Relaxed structures: I41/amd MoB(001) on Pm-3m TmMg(110)

6 cells of MoB(001) on 3 of TmMg(110), with [010] along [1-11]; the film is strained by +3.9% and −2.1% in the plane and −0.5% along its normal. The learned potential PET-MAD placed the film on the substrate, for up to three pairs of terminations. DFT then relaxed up to 6 Å on each side of the interface, with the rest of the substrate held and the rest of the film rigid, and the same atoms of each slab alone.

The interface (36 B, 15 Mg, 36 Mo and 15 Tm atoms), relaxed in r2SCAN+rVV10:
102
Lattice="3.7361 5.2836 0 -7.4722 5.2836 0 0 0 38.4" pbc="T T F"
Mg -1.869 2.632 7.134
Mg -5.606 7.916 7.134
Mg -1.869 7.916 7.134
Tm -3.737 5.273 7.285
Tm -0.001 5.273 7.285
Tm -3.737 10.557 7.285
Tm -0.005 2.64 9.828
Tm -3.741 7.924 9.828
Tm -0.005 7.924 9.828
Mg -5.604 5.284 9.91
Mg -1.868 5.284 9.91
Mg 1.868 5.284 9.91
Tm 0 0 12.566
Mg -1.868 2.642 12.566
Mg 1.868 2.642 12.566
Tm -3.736 5.284 12.566
Tm 0 5.284 12.566
Mg -1.868 7.925 12.566
Mg 1.805 5.26 15.143
Tm -0.049 2.586 15.182
Tm -3.704 2.666 15.196
Mg -5.642 5.243 15.233
Mg -1.815 5.268 15.15
Tm -3.769 7.872 15.233
Tm -0.016 5.252 17.838
Tm -3.627 5.352 17.834
Tm -3.915 10.308 17.838
Mg -1.885 2.579 17.904
Mg 1.639 2.445 17.994
Mg -1.73 7.954 17.99
B -1.05 3.84 19.954
B 0.819 6.466 20.005
B 1.443 2.055 20.229
B 3.31 4.694 20.216
B -3.549 5.591 20.223
B -1.683 8.233 20.238
Mo -0.72 1.638 20.364
Mo -3.255 3.365 20.368
Mo 1.15 4.256 20.419
Mo -5.719 5.143 20.365
Mo -1.383 6.034 20.412
Mo -3.852 7.787 20.372
Mo -1.059 3.813 22.292
Mo 0.813 6.475 22.303
Mo 1.441 2.053 22.391
Mo 3.321 4.706 22.377
Mo -3.56 5.58 22.38
Mo -1.68 8.234 22.398
B -0.744 1.622 22.982
B -3.235 3.381 22.984
B 1.123 4.264 22.967
B -5.725 5.143 23.015
B -1.366 6.02 22.969
B -3.857 7.784 23.004
B -1.989 2.501 24.018
B -0.123 5.141 24.009
B 0.499 0.741 24.069
B 2.368 3.387 24.056
B -4.478 4.262 24.072
B -2.611 6.897 24.059
Mo 0.178 2.953 24.758
Mo -2.287 4.695 24.755
Mo 2.044 5.588 24.755
Mo -4.787 6.467 24.782
Mo -0.421 7.331 24.761
Mo -2.931 9.101 24.782
Mo 0.5 0.739 26.53
Mo -1.99 2.5 26.53
Mo 2.368 3.38 26.53
Mo -4.481 4.261 26.53
Mo -0.122 5.142 26.53
Mo -2.613 6.903 26.53
B 0.189 2.939 27.212
B -2.302 4.701 27.212
B 2.057 5.581 27.212
B -4.793 6.462 27.212
B -0.434 7.343 27.212
B -2.924 9.104 27.212
B -0.745 1.618 28.299
B -3.236 3.379 28.299
B 1.123 4.26 28.299
B -5.727 5.141 28.299
B -1.368 6.021 28.299
B -3.859 7.782 28.299
Mo 1.435 2.059 28.918
Mo -1.056 3.82 28.918
Mo 3.303 4.701 28.918
Mo -3.547 5.581 28.918
Mo 0.812 6.462 28.918
Mo -1.678 8.223 28.918
Mo -0.744 1.622 30.818
Mo -3.235 3.383 30.818
Mo 1.124 4.264 30.818
Mo -5.725 5.144 30.818
Mo -1.366 6.025 30.818
Mo -3.857 7.786 30.818
B 1.437 2.063 31.135
B -1.053 3.824 31.135
B 3.305 4.705 31.135
B -3.544 5.585 31.135
B 0.815 6.466 31.135
B -1.676 8.227 31.135

The strained slab of I41/amd MoB(001) alone (36 B and 36 Mo atoms), relaxed in r2SCAN+rVV10:
72
Lattice="3.7361 5.2836 0 -7.4722 5.2836 0 0 0 24" pbc="T T F"
B 1.379 2.026 6.464
B -1.112 3.787 6.464
B 3.247 4.667 6.464
B -3.602 5.548 6.464
B 0.756 6.429 6.464
B -1.734 8.19 6.464
Mo -0.8 1.586 6.859
Mo -3.291 3.347 6.859
Mo 1.068 4.227 6.859
Mo -5.782 5.108 6.859
Mo -1.423 5.989 6.859
Mo -3.914 7.75 6.859
Mo 1.379 2.026 8.713
Mo -1.111 3.787 8.713
Mo 3.247 4.668 8.713
Mo -3.602 5.548 8.713
Mo 0.757 6.429 8.713
Mo -1.734 8.19 8.713
B -0.8 1.585 9.365
B -3.291 3.347 9.365
B 1.068 4.227 9.365
B -5.782 5.108 9.365
B -1.423 5.989 9.365
B -3.914 7.75 9.365
B 0.445 0.705 10.414
B -2.046 2.466 10.414
B 2.313 3.347 10.414
B -4.536 4.227 10.414
B -0.177 5.108 10.414
B -2.668 6.869 10.414
Mo 0.134 2.906 11.104
Mo -2.357 4.668 11.104
Mo 2.002 5.548 11.104
Mo -4.848 6.429 11.104
Mo -0.489 7.309 11.104
Mo -2.98 9.071 11.104
Mo 0.445 0.705 12.881
Mo -2.046 2.466 12.881
Mo 2.313 3.347 12.881
Mo -4.536 4.227 12.881
Mo -0.177 5.108 12.881
Mo -2.668 6.869 12.881
B 0.134 2.906 13.564
B -2.357 4.667 13.564
B 2.002 5.548 13.564
B -4.848 6.428 13.564
B -0.489 7.309 13.564
B -2.98 9.07 13.564
B -0.8 1.584 14.651
B -3.291 3.346 14.651
B 1.068 4.226 14.651
B -5.782 5.107 14.651
B -1.423 5.987 14.651
B -3.914 7.749 14.651
Mo 1.38 2.025 15.269
Mo -1.111 3.786 15.269
Mo 3.248 4.667 15.269
Mo -3.602 5.547 15.269
Mo 0.757 6.428 15.269
Mo -1.734 8.189 15.269
Mo -0.799 1.588 17.169
Mo -3.29 3.349 17.169
Mo 1.069 4.23 17.169
Mo -5.78 5.111 17.169
Mo -1.421 5.991 17.169
Mo -3.912 7.752 17.169
B 1.382 2.029 17.486
B -1.109 3.79 17.486
B 3.25 4.671 17.486
B -3.599 5.552 17.486
B 0.76 6.432 17.486
B -1.731 8.193 17.486
